Relaxed surfaces of BeMg11Si11SnAs24 (P1)

Miller indices refer to the conventional cell with roughly a = 10.7 Å, b = 10.7 Å, c = 10.7 Å, alpha = 110.1°, beta = 104.8°, gamma = 78.8°. A slab's termination, or an adsorbate's site, needn't be the most stable one. Unless it was free, the lattice is the bulk crystal's, which may come from another functional.

A (1-12) slab (72 As, 3 Be, 33 Mg, 33 Si and 3 Sn atoms), relaxed in r2SCAN with the first 48 atoms held:
144
Lattice="16.5984 0 0 -4.144 16.286 0 0 0 25.1024" pbc="T T F"
As 6.075 1.335 11.341
As -2.21 12.232 11.304
Mg 16.582 0.026 11.438
As 14.347 1.342 11.366
As 1.92 6.765 11.356
As 10.605 6.811 11.377
Si 4.105 10.918 11.411
As 6.054 12.232 11.352
Si -0.026 5.403 11.52
Sn 8.378 5.435 11.473
Be 12.488 5.447 11.496
Mg 4.178 5.462 11.471
Mg 8.256 10.828 11.53
Mg 0.005 10.864 11.505
Si 12.473 10.869 11.485
Si 8.286 16.249 11.491
Mg 4.15 16.276 11.53
Si 4.142 0.011 11.591
As 6.293 6.985 11.585
As 10.496 12.151 11.609
As 2.178 12.289 11.644
As 10.515 1.326 11.654
As 2.223 1.364 11.674
As 14.513 6.624 11.681
As 4.243 9.556 13.342
As 12.627 9.548 13.427
As 8.463 14.906 13.422
Mg 14.474 2.856 13.487
As 0.198 4.048 13.453
As 12.247 4.232 13.518
Si 14.492 8.115 13.547
Si 10.363 13.511 13.522
As 12.324 14.779 13.529
Mg 6.189 2.594 13.617
Si 2.181 2.737 13.584
Si 10.404 2.705 13.568
As 8.418 3.916 13.564
Mg 2.069 8.131 13.564
Si 6.175 8.214 13.563
Mg 10.399 8.217 13.567
Mg -2.007 13.531 13.565
Si 2.036 13.604 13.622
Mg 6.231 13.568 13.588
As 0.138 15.05 13.636
As 4.084 4.117 13.683
As -0.161 9.468 13.694
As 3.997 14.905 13.746
As 8.129 9.512 13.799
As 1.925 1.503 6.924
As 10.275 1.487 6.851
As 14.376 6.799 6.908
As 6.09 6.912 6.876
As 10.028 12.376 6.916
As 2.447 12.351 6.979
As -1.908 12.659 7.24
As 6.45 1.476 7.312
As 14.729 1.644 7.394
As 2.332 6.943 7.377
As 10.652 6.98 7.386
As 6.216 12.188 7.493
Mg 12.448 0.291 7.625
Mg 8.29 5.755 7.634
Mg 12.355 11.357 7.619
Mg 4.097 0.273 7.697
Mg 0.002 5.692 7.704
Sn 0.286 11.267 7.667
Si 0.155 0.501 7.824
Si 8.528 0.46 7.778
Si 4.374 5.85 7.804
Si 12.64 5.844 7.902
Be 4.112 11.22 7.948
Si 8.375 11.234 7.89
As 4.27 4.01 9.215
Mg 6.122 8.163 9.226
As 12.499 14.907 9.184
As 4.284 14.963 9.241
Mg 2.032 2.622 9.345
Si 6.212 2.641 9.342
Mg 10.407 2.569 9.307
As 0.048 9.316 9.333
As 8.442 9.391 9.289
Mg 10.278 13.462 9.332
Mg 2.091 13.567 9.336
As 8.184 3.899 9.405
Mg 14.411 7.938 9.362
Si 2.057 8.115 9.394
Si 10.492 8.155 9.411
Si -2.104 13.615 9.376
Si 6.188 13.567 9.406
Si 14.466 2.746 9.47
As 12.536 4.154 9.54
As 3.945 9.597 9.465
As 12.376 9.579 9.516
As -0.151 4.011 9.648
As 8.141 14.893 9.572
As -0.152 14.904 9.686
As 6.074 6.803 15.436
As 10.226 12.167 15.444
As 10.248 1.304 15.461
As 2.317 1.362 15.49
As 14.356 6.785 15.461
As 1.912 12.179 15.485
Si 12.401 5.479 15.562
Be 0.043 16.275 15.611
Si 8.265 0.003 15.666
Mg -0.067 5.352 15.741
Si 4.159 5.446 15.651
Si -0.015 10.824 15.658
Mg 4.075 10.76 15.711
Si 8.282 10.867 15.721
Sn -4.06 16.272 15.672
As 14.51 1.463 15.778
Mg 8.218 5.336 15.782
As 2.175 6.743 15.834
As 10.432 6.789 15.816
Mg 12.393 10.76 15.774
Mg 8.26 16.151 15.769
As 6.199 1.215 15.87
As -1.978 12.142 15.864
As 6.305 12.175 15.871
Si 6.367 3.102 17.238
Si 14.676 3.233 17.227
Si 2.292 8.579 17.246
Si -1.879 14.021 17.214
Mg 2.025 14.067 17.242
Si 10.573 8.597 17.267
Si 6.425 14.019 17.27
Mg 10.347 3.006 17.383
Mg 2.111 3.071 17.409
Mg -2.092 8.451 17.42
Mg 6.222 8.474 17.401
Mg 10.347 13.732 17.481
As 12.642 4.348 17.609
As 4.422 4.335 17.705
As 0.258 9.68 17.694
As 4.413 15.169 17.711
As -0.157 15.364 17.734
As 8.56 9.725 17.755
As 12.692 14.908 17.908
As -0.142 4.197 18.148
As 4.021 9.642 18.149
As 8.127 4.117 18.15
As 12.314 9.624 18.192
As 8.19 15.017 18.186

A (1-12) slab (72 As, 3 Be, 33 Mg, 33 Si and 3 Sn atoms), relaxed in r2SCAN with the first 48 atoms held:
144
Lattice="16.5984 0 0 -4.144 16.286 0 0 0 25.0907" pbc="T T F"
As 12.544 14.983 11.304
As 4.31 4.048 11.384
Mg 6.177 8.284 11.449
As 8.5 9.475 11.415
As 4.33 14.976 11.389
Si 6.21 2.652 11.484
Mg 10.439 2.672 11.527
As 8.171 3.92 11.491
Si 2.107 8.132 11.529
Si 10.482 8.164 11.546
As 0.121 9.343 11.526
As 3.95 9.659 11.48
Si 6.195 13.543 11.509
Si -2.122 13.641 11.525
Mg 2.102 13.644 11.529
Mg 10.37 13.558 11.525
Mg 2.078 2.709 11.55
Si 14.481 2.745 11.584
As 12.583 4.192 11.598
Mg 14.49 8.022 11.578
As 12.385 9.544 11.645
As -0.157 4.046 11.708
As 8.14 14.896 11.656
As -0.168 14.94 11.76
As 6.075 1.335 13.447
As -2.21 12.232 13.41
Mg 16.582 0.026 13.544
As 14.347 1.342 13.472
As 1.92 6.765 13.462
As 10.605 6.811 13.483
Si 4.105 10.918 13.517
As 6.054 12.232 13.458
Si -0.026 5.403 13.626
Sn 8.378 5.435 13.579
Be 12.488 5.447 13.602
Mg 4.178 5.462 13.577
Mg 8.256 10.828 13.636
Mg 0.005 10.864 13.611
Si 12.473 10.869 13.591
Si 8.286 16.249 13.596
Mg 4.15 16.276 13.635
Si 4.142 0.011 13.696
As 6.293 6.985 13.691
As 10.496 12.151 13.714
As 2.178 12.289 13.75
As 10.515 1.326 13.76
As 2.223 1.364 13.779
As 14.513 6.624 13.787
As 0.154 4.215 6.927
As 8.446 4.173 6.88
As 12.585 9.622 6.945
As 8.351 14.993 6.924
As 0.224 15.037 6.971
As -0.247 9.501 7.166
As 12.101 15.222 7.349
As 3.919 4.271 7.396
As 8.037 9.673 7.434
As 4.236 9.896 7.363
As 3.986 15.181 7.357
As 12.196 4.303 7.51
Mg -2.103 14.063 7.647
Mg 6.253 2.992 7.667
Mg 14.543 3.075 7.7
Mg 10.4 8.458 7.731
Mg 6.195 13.754 7.703
Si 1.886 3.161 7.836
Si 10.173 3.158 7.846
Mg 2.115 8.448 7.759
Si 14.325 8.52 7.796
Si 2.01 14.028 7.847
Si 10.122 14.013 7.829
Si 5.998 8.649 7.963
As 1.97 1.318 9.246
As 10.306 1.321 9.237
As 6.135 6.735 9.247
Mg 8.371 5.338 9.279
As 14.435 6.718 9.261
Mg 12.49 10.81 9.326
As 2.306 12.231 9.286
As 10.216 12.182 9.255
Mg 8.358 16.165 9.33
Si 8.338 0.004 9.419
Si 16.552 0.068 9.389
Mg 0.059 5.308 9.372
Si 4.169 5.404 9.441
Sn 0.065 10.849 9.387
Mg 0.051 16.144 9.394
Si 12.457 5.439 9.549
Si 8.255 10.832 9.464
Be 4.22 10.855 9.48
As 6.356 1.28 9.593
As 14.608 1.399 9.645
As -2.038 12.373 9.571
As 2.227 6.719 9.656
As 10.525 6.77 9.672
As 6.208 12.063 9.669
As 4.246 9.536 15.416
As 0.181 4.022 15.541
As 12.622 9.525 15.503
As 8.478 14.903 15.513
As 12.305 4.16 15.591
Si 2.189 2.745 15.702
Si 10.4 2.695 15.704
As 8.412 3.921 15.665
Si 14.493 8.1 15.68
Si 6.184 8.22 15.678
Si 10.388 13.513 15.653
Si 2.066 13.588 15.747
As 12.388 14.751 15.71
As 0.146 15.01 15.666
Mg 6.216 2.565 15.786
Mg 14.512 2.698 15.761
As 4.11 4.126 15.836
Mg 2.132 8.051 15.765
Mg 10.475 8.093 15.787
As -0.119 9.415 15.846
Mg -1.96 13.434 15.785
Mg 6.312 13.474 15.796
As 8.2 9.455 15.899
As 4.068 14.851 15.894
Be 4.33 0.348 17.187
Si 12.236 5.882 17.195
Si 8.052 0.415 17.259
Si 3.944 5.927 17.279
Si -0.226 11.248 17.279
Si 8.097 11.299 17.3
Sn -0.023 0.421 17.395
Mg -0.004 5.777 17.427
Mg 8.295 5.79 17.428
Mg 4.14 11.17 17.406
Mg 12.465 11.198 17.449
Mg 12.495 0.333 17.464
As 2.364 1.54 17.719
As 14.239 6.992 17.734
As 5.96 7.058 17.703
As 1.798 12.369 17.738
As 10.118 12.426 17.722
As 10.099 1.532 17.753
As 6.154 1.286 18.11
As 14.595 1.698 18.235
As 2.199 6.948 18.199
As 10.526 6.892 18.189
As -1.927 12.315 18.225
As 6.343 12.317 18.206

A (22-1) slab (72 As, 3 Be, 33 Mg, 33 Si and 3 Sn atoms), relaxed in r2SCAN with the first 48 atoms held:
144
Lattice="13.6568 0 0 -5.4033 19.7665 0 0 0 25.1257" pbc="T T F"
As -0.459 10.628 11.31
As 4.068 7.52 11.398
As 10.879 7.558 11.39
Si -2.71 9.909 11.433
As 9.094 14.053 11.42
As 2.177 14.165 11.439
As 12.473 1.016 11.473
Mg 1.644 6.561 11.475
Mg 8.457 6.603 11.536
Si 4.134 9.877 11.51
Mg -0.247 13.222 11.516
Mg 6.647 13.167 11.547
Mg 10.08 0.022 11.589
As 5.99 0.873 11.551
Si 5.937 3.261 11.572
Si 12.696 3.334 11.591
Si -4.482 16.399 11.554
Si 2.333 16.535 11.582
Mg -1.864 19.732 11.575
As 1.304 3.976 11.677
As 8.161 4.015 11.713
As 6.393 10.583 11.696
As -2.245 17.16 11.688
As 4.594 17.184 11.716
As 4.726 4.035 13.438
As 9.826 10.6 13.416
As 11.497 3.972 13.523
Sn 0.694 9.869 13.536
As 3.17 10.609 13.496
As 8.005 17.166 13.455
As 1.192 17.424 13.481
Be 6.814 0.011 13.576
Mg 13.615 0.001 13.587
Si 2.498 3.293 13.593
Mg 5.055 6.61 13.619
Mg 11.8 6.559 13.63
Si 7.576 9.887 13.641
Mg 3.226 13.19 13.612
Si 5.766 16.445 13.632
Si -1.04 16.554 13.621
As 2.37 0.942 13.68
Si 9.242 3.264 13.662
As 0.63 7.29 13.743
Mg -3.558 13.187 13.66
As 9.007 0.881 13.816
As 7.49 7.539 13.771
As 5.664 14.082 13.778
As -1.136 14.192 13.787
As 6.487 10.714 6.948
As -1.912 17.317 6.923
As 8.515 4.134 6.952
As 1.521 4.267 6.987
As 4.88 17.319 6.959
As 12.44 0.663 7.127
As 0.07 10.566 7.289
As 5.876 0.485 7.443
As 3.973 7.094 7.423
As 10.844 7.074 7.395
As 8.913 13.601 7.379
As 2.134 13.709 7.44
Mg -0.798 3.254 7.63
Mg 6.253 3.103 7.72
Mg 4.203 9.729 7.726
Mg -4.157 16.183 7.664
Mg 2.604 16.318 7.718
Mg -2.288 9.64 7.802
Si -1.651 19.333 7.825
Si 5.047 19.388 7.769
Si 8.718 6.155 7.853
Si 1.824 6.276 7.897
Si 0.079 12.714 7.927
Si 6.771 12.718 7.86
As -1.409 13.962 9.181
As 2.481 0.825 9.268
As 9.105 0.797 9.253
Mg 2.457 3.451 9.336
As 7.303 7.344 9.257
As 0.482 7.572 9.302
Mg 7.437 9.972 9.333
As 5.39 13.882 9.318
Sn 13.648 0.018 9.363
Mg 9.332 3.427 9.399
Be 0.691 9.942 9.439
Si 10.014 13.152 9.411
Mg 5.653 16.522 9.382
Mg -1.106 16.585 9.364
Si 6.888 0.007 9.505
Si 5.057 6.574 9.452
Si -1.752 6.681 9.457
Si 3.128 13.14 9.493
As 4.936 4.206 9.643
As 9.884 10.807 9.551
As 8.155 17.192 9.602
As 11.764 4.336 9.694
As 2.885 10.761 9.7
As 1.345 17.433 9.665
As 5.672 0.786 15.471
As 4.737 17.404 15.531
As -2.084 17.457 15.503
Si 3.422 0.049 15.602
As 1.55 4.181 15.553
As 8.311 4.268 15.582
As 6.639 10.787 15.608
As -0.457 10.896 15.615
Si 10.221 0.002 15.716
Mg 5.864 3.415 15.739
Si 1.633 6.529 15.728
Si 8.477 6.639 15.732
Si 6.646 13.171 15.743
As 12.49 0.778 15.848
Mg -0.924 3.401 15.803
Mg 10.796 9.955 15.788
Si -0.264 13.215 15.783
Mg 2.26 16.54 15.77
Mg -4.522 16.6 15.775
As 10.733 7.348 15.903
As 3.853 7.375 15.87
Mg 4.172 9.976 15.852
As 2.007 13.927 15.894
As 8.863 13.973 15.899
Be 7.829 9.756 17.169
Si -1.531 6.159 17.321
Si 5.344 6.307 17.271
Si 10.142 12.663 17.293
Si 3.439 12.764 17.303
Si -5.135 19.372 17.261
Mg 0.966 9.721 17.419
Sn 1.606 19.352 17.373
Mg 9.663 3.12 17.466
Mg 2.916 3.158 17.475
Mg -0.948 16.225 17.485
Mg 6.038 16.306 17.464
As 2.415 0.532 17.683
As 0.577 7.107 17.747
As 7.405 7.462 17.67
As -1.405 13.607 17.82
As 5.558 13.691 17.759
As 9.396 0.514 17.855
As 9.69 10.609 18.111
As 11.917 4.15 18.236
As 5.204 4.266 18.179
As 3.218 10.749 18.21
As 8.32 17.361 18.195
As 1.383 17.051 18.275

A (001) slab (48 As, 2 Be, 22 Mg, 22 Si and 2 Sn atoms), relaxed in r2SCAN with the first 43 atoms held:
96
Lattice="10.7456 0 0 2.0706 10.5476 0 0 0 31.7954" pbc="T T F"
As 1.888 3.981 11.394
As 12.224 8.159 11.476
As 8.307 9.227 11.503
Si 5.835 2.682 13.71
Mg 2.641 0.061 13.797
Mg 9.618 1.365 13.804
Si 2.064 3.995 13.757
Mg 9.107 5.362 13.756
Mg 5.219 6.696 13.753
Si 12.213 7.949 13.845
Si 8.496 9.259 13.865
As 7.153 0.869 14.471
As 3.624 2.378 14.477
As 6.711 4.704 14.485
As 2.8 6.118 14.495
As 10.707 3.538 14.714
As 10.022 7.624 14.735
As 2.372 9.935 14.734
As 6.363 8.831 14.752
Mg 7.482 0.648 17.043
Mg 3.654 2.135 17.079
Si 10.662 3.417 17.071
Sn 6.912 4.786 17.063
Mg 2.951 6.134 17.099
Be 10.087 7.395 17.089
Si 6.374 8.751 17.103
Si 2.527 9.951 17.081
As 1.208 1.553 17.777
As 8.516 2.899 17.803
As 7.899 7.091 17.822
As 4.13 8.357 17.795
As 5.114 0.213 18.02
As 11.295 5.548 17.958
As 11.128 9.317 17.951
As 4.561 4.36 18.094
Si 11.564 5.465 20.342
Si 11.078 9.345 20.338
Si 5.263 0.17 20.37
Mg 1.484 1.452 20.361
Mg 8.462 2.783 20.384
Si 4.612 4.113 20.411
Mg 7.874 6.797 20.416
Mg 4.115 7.992 20.381
Sn 9.573 8.168 6.547
Si 7.036 1.462 6.8
Si 3.14 2.442 6.832
Mg 10.261 3.766 7.612
As 11.039 6.213 7.717
As 3.841 4.668 7.811
Mg 6.316 5.373 7.785
Si 2.506 6.491 7.819
Mg 5.729 9.436 7.777
As 10.509 10.292 7.839
As 4.844 1.118 7.876
Be 12.663 10.504 7.876
As 1.105 1.848 8.126
As 7.801 3.343 8.111
As 7.442 7.609 8.153
As 3.249 8.701 8.196
Mg 4.87 0.672 10.441
Mg 11.218 5.985 10.414
Mg 10.59 9.957 10.422
Si 1.01 1.945 10.504
Si 8.048 3.356 10.463
Mg 4.216 4.597 10.452
Si 7.413 7.308 10.479
Si 3.62 8.624 10.584
As 2.391 0.165 11.225
As 9.535 1.688 11.241
As 8.772 5.498 11.168
As 5.167 6.936 11.159
As 5.919 2.853 11.364
As 5.962 2.296 21.031
As 9.906 0.742 21.208
As 1.597 7.539 21.154
As 2.41 3.911 21.283
As 5.551 6.04 21.264
As 8.892 9.174 21.306
As 5.23 10.272 21.29
As 9.465 4.915 21.365
Si 9.63 0.374 23.499
As 3.401 0.678 23.547
Si 5.31 5.54 23.535
Mg 5.972 1.788 23.566
As 2.954 4.833 23.566
As 9.404 10.06 23.578
Mg 11.956 6.92 23.736
Si 9.117 4.427 23.795
Mg 1.65 2.591 23.991
Si 4.426 9.234 24.12
As 6.836 4.055 24.506
Mg 8.357 7.72 24.498
As 2.225 9.225 24.618
As 9.953 2.362 24.73
As 5.698 7.468 24.847
As 10.057 5.992 25.194

A (100) slab (48 As, 2 Be, 22 Mg, 22 Si and 2 Sn atoms), relaxed in r2SCAN with the first 40 atoms held:
96
Lattice="10.7489 0 0 3.4363 20.2015 0 0 0 24.5938" pbc="T T F"
Sn 1.065 1.655 10.353
Si 7.12 4.928 10.371
Sn 8.157 11.756 10.353
Si 3.463 15.028 10.371
As 4.862 4.397 10.787
As 10.767 7.762 10.752
As 11.955 14.498 10.787
As 7.11 17.863 10.752
As 9.362 1.021 11.023
As 5.705 11.122 11.023
Mg 5.999 8.59 11.59
Mg 13.092 18.691 11.59
Mg 5.016 1.955 11.676
Mg 10.826 5.314 11.669
Mg 12.108 12.056 11.676
Mg 7.17 15.414 11.669
As 8.43 4.451 12.324
As 3.552 8.019 12.255
As 4.774 14.552 12.324
As 10.645 18.12 12.255
As 2.607 1.331 12.401
As 9.7 11.432 12.401
Be 8.642 2.17 12.915
Mg 3.9 5.528 12.923
Mg 9.824 8.901 12.905
Be 4.986 12.271 12.915
Mg 10.993 15.629 12.923
Mg 6.168 19.001 12.905
As 6.555 1.461 13.73
As 1.558 4.772 13.747
As 7.48 8.065 13.664
As 2.899 11.562 13.73
As 8.651 14.873 13.747
As 3.824 18.165 13.664
Si 1.686 2.462 14.213
Si 7.689 5.752 14.183
Si 2.881 9.215 14.17
Si 8.779 12.562 14.213
Si 4.033 15.853 14.183
Si 9.974 19.315 14.17
As 9.762 0.307 7.396
As 6.106 10.408 7.396
As 1.428 0.107 8.184
Mg 5.308 8.06 8.159
As 8.521 10.208 8.184
Mg 12.401 18.161 8.159
Mg 9.996 5.364 8.256
As 2.945 7.08 8.316
Mg 6.34 15.465 8.256
As 10.038 17.181 8.316
Mg 5.27 2.981 8.425
Mg 12.362 13.081 8.425
As 7.871 3.663 8.462
As 4.214 13.763 8.462
Si 3.376 4.794 8.836
Si 10.469 14.895 8.836
Si 9.229 7.863 8.853
Si 5.573 17.963 8.853
Si 8.282 1.335 9.038
Si 4.626 11.435 9.038
As 6.02 0.578 9.487
As 2.364 10.679 9.487
As 1.189 4.142 9.554
As 8.282 14.243 9.554
As 7.152 7.151 9.74
As 3.496 17.251 9.74
Si 2.246 8.338 10.211
Si 9.339 18.439 10.211
As 11.538 8.424 14.808
As 7.882 18.525 14.808
As 5.544 5.011 15.034
As 12.637 15.112 15.034
As 10.367 1.629 15.058
Si 5.228 2.759 15.068
As 6.711 11.73 15.058
Si 12.32 12.86 15.068
Si 6.685 9.185 15.535
Si 13.778 19.286 15.535
Si 11.4 6.196 15.565
Si 7.744 16.296 15.565
As 3.228 2.045 16.031
As 4.346 8.973 16.045
As 10.321 12.146 16.031
As 11.439 19.074 16.045
As 9.023 5.888 16.174
As 5.367 15.989 16.174
Mg 9.963 9.556 16.429
Mg 6.306 19.657 16.429
Mg 3.792 6.457 16.477
Mg 10.884 16.558 16.477
Mg 1.026 3.468 16.768
Mg 8.119 13.569 16.768
As 8.029 8.024 17.227
As 4.373 18.125 17.227
As 1.575 5.803 17.641
As 8.667 15.904 17.641
